Relaxed structures: Zn0.3125Cd0.6875Te/Zn0.3125Cd0.5Mg0.1875S0.25Te0.75 on Zn0.375Cd0.625Te(001)

Each layer is strained to the substrate's lattice, and an alloy is one quasirandom cell.

Bulk Zn0.3125Cd0.5Mg0.1875S0.25Te0.75, strained in its (001) plane (8 Cd, 3 Mg, 4 S, 12 Te and 5 Zn atoms), relaxed in r2SCAN+rVV10:
32
Lattice="8.9972 0 0 0 8.9972 0 0 0 11.8841" pbc="T T T"
Mg 4.533 4.3 0.432
Cd 8.939 4.561 0.573
Cd 4.678 0.077 0.727
Cd 8.812 8.971 0.835
Te 2.31 4.471 2.105
Te 2.267 0.042 2.183
Te 6.666 4.597 2.243
S 6.728 8.912 2.316
Zn 6.733 6.936 3.632
Cd 6.75 2.119 3.704
Cd 2.284 6.743 3.763
Cd 2.259 2.27 3.852
Te 8.877 6.712 5.242
Te 4.643 6.897 5.264
Te 8.964 2.286 5.445
Te 4.541 2.091 5.46
Mg 4.545 4.554 6.706
Zn 8.939 4.553 6.792
Cd 0 8.928 6.999
Zn 4.509 8.904 6.981
Te 2.2 4.611 8.2
S 2.418 8.902 8.178
S 6.586 8.927 8.21
Te 6.787 4.561 8.29
Mg 6.542 2.019 9.55
Zn 2.307 6.967 9.508
Zn 6.696 6.95 9.478
Cd 2.416 2.081 9.618
Te 8.982 6.885 10.857
Te 8.925 2.164 10.98
Te 4.519 6.782 10.972
S 4.592 2.175 11.053

A superlattice of the two layers (29 Cd, 4 Mg, 5 S, 43 Te and 15 Zn atoms), relaxed in r2SCAN:
96
Lattice="8.9972 0 0 0 8.9972 0 0 0 37.1335" pbc="T T T"
Zn 8.885 4.551 0.836
Zn 4.553 0.012 0.885
Cd 4.594 4.532 0.855
Zn 8.94 8.993 0.859
Te 2.136 4.547 2.241
Te 2.244 8.982 2.214
Te 6.753 0.093 2.402
Te 6.852 4.443 2.51
Cd 2.232 2.259 3.87
Cd 2.23 6.771 3.939
Zn 6.773 2.236 3.97
Cd 6.764 6.801 4.058
Te 8.927 2.244 5.501
Te 4.576 2.259 5.46
Te 4.454 6.753 5.647
Te 0.045 6.753 5.682
Cd 4.472 0.072 7.238
Cd 4.479 4.44 7.245
Cd 0.026 0.064 7.254
Cd 0.024 4.434 7.263
Te 6.752 0.006 8.874
Te 6.746 4.495 8.899
Te 2.244 0.117 8.964
Te 2.255 4.384 8.985
Zn 2.232 2.238 10.532
Cd 2.228 6.759 10.529
Cd 6.784 6.76 10.55
Cd 6.784 2.24 10.557
Te 4.398 2.159 12.044
Te 0.12 2.253 12.138
Te 4.506 6.842 12.18
Te 0.008 6.731 12.273
Zn 0.025 0.039 13.628
Zn 4.495 0.051 13.621
Zn 0.04 4.444 13.667
Cd 4.473 4.452 13.665
Te 2.264 0.018 15.073
Te 6.756 0.12 15.059
Te 6.857 4.353 15.162
Te 2.152 4.47 15.24
Cd 6.769 6.763 16.612
Zn 6.78 2.204 16.701
Cd 2.251 6.81 16.796
Cd 2.254 2.174 16.878
Te 4.684 2.212 18.326
Te 8.84 2.176 18.343
Te 4.571 6.724 18.364
Te 8.943 6.76 18.38
Mg 4.58 4.468 19.939
Cd 8.914 4.462 19.979
Cd 4.722 8.964 20.059
Cd 8.772 8.964 20.085
Te 2.246 0.021 21.435
Te 2.292 4.458 21.489
Te 6.701 4.586 21.703
S 6.752 8.875 21.664
Zn 6.75 6.944 23.032
Cd 6.741 2.059 23.075
Cd 2.238 6.773 23.092
Cd 2.261 2.205 23.167
Te 8.878 6.726 24.631
Te 4.61 6.908 24.591
Te 4.523 2.072 24.794
Te 8.975 2.268 24.777
Mg 4.527 4.55 26
Zn 8.935 4.535 26.127
Zn 4.502 8.899 26.327
Cd 8.996 8.945 26.372
Te 2.204 4.602 27.513
S 2.423 8.908 27.521
Te 6.761 4.547 27.593
S 6.57 8.936 27.552
Zn 6.685 6.938 28.79
Zn 2.313 6.956 28.819
Mg 6.518 2.026 28.884
Cd 2.418 2.092 28.948
Te 8.981 6.887 30.136
Te 8.916 2.162 30.284
Te 4.515 6.769 30.285
S 4.585 2.184 30.392
Mg 4.556 4.309 31.646
Cd 8.958 4.57 31.728
Cd 4.654 0.064 31.921
Cd 8.82 8.957 32.011
Te 2.31 4.521 33.278
Te 2.254 0.025 33.391
Te 6.697 4.631 33.398
S 6.726 8.904 33.476
Cd 6.777 2.142 34.801
Zn 6.74 6.94 34.81
Cd 2.205 2.311 34.984
Cd 2.254 6.742 35.011
Te 4.545 2.157 36.502
Te 8.834 6.786 36.482
Te 4.662 6.887 36.453
Te 8.931 2.264 36.596
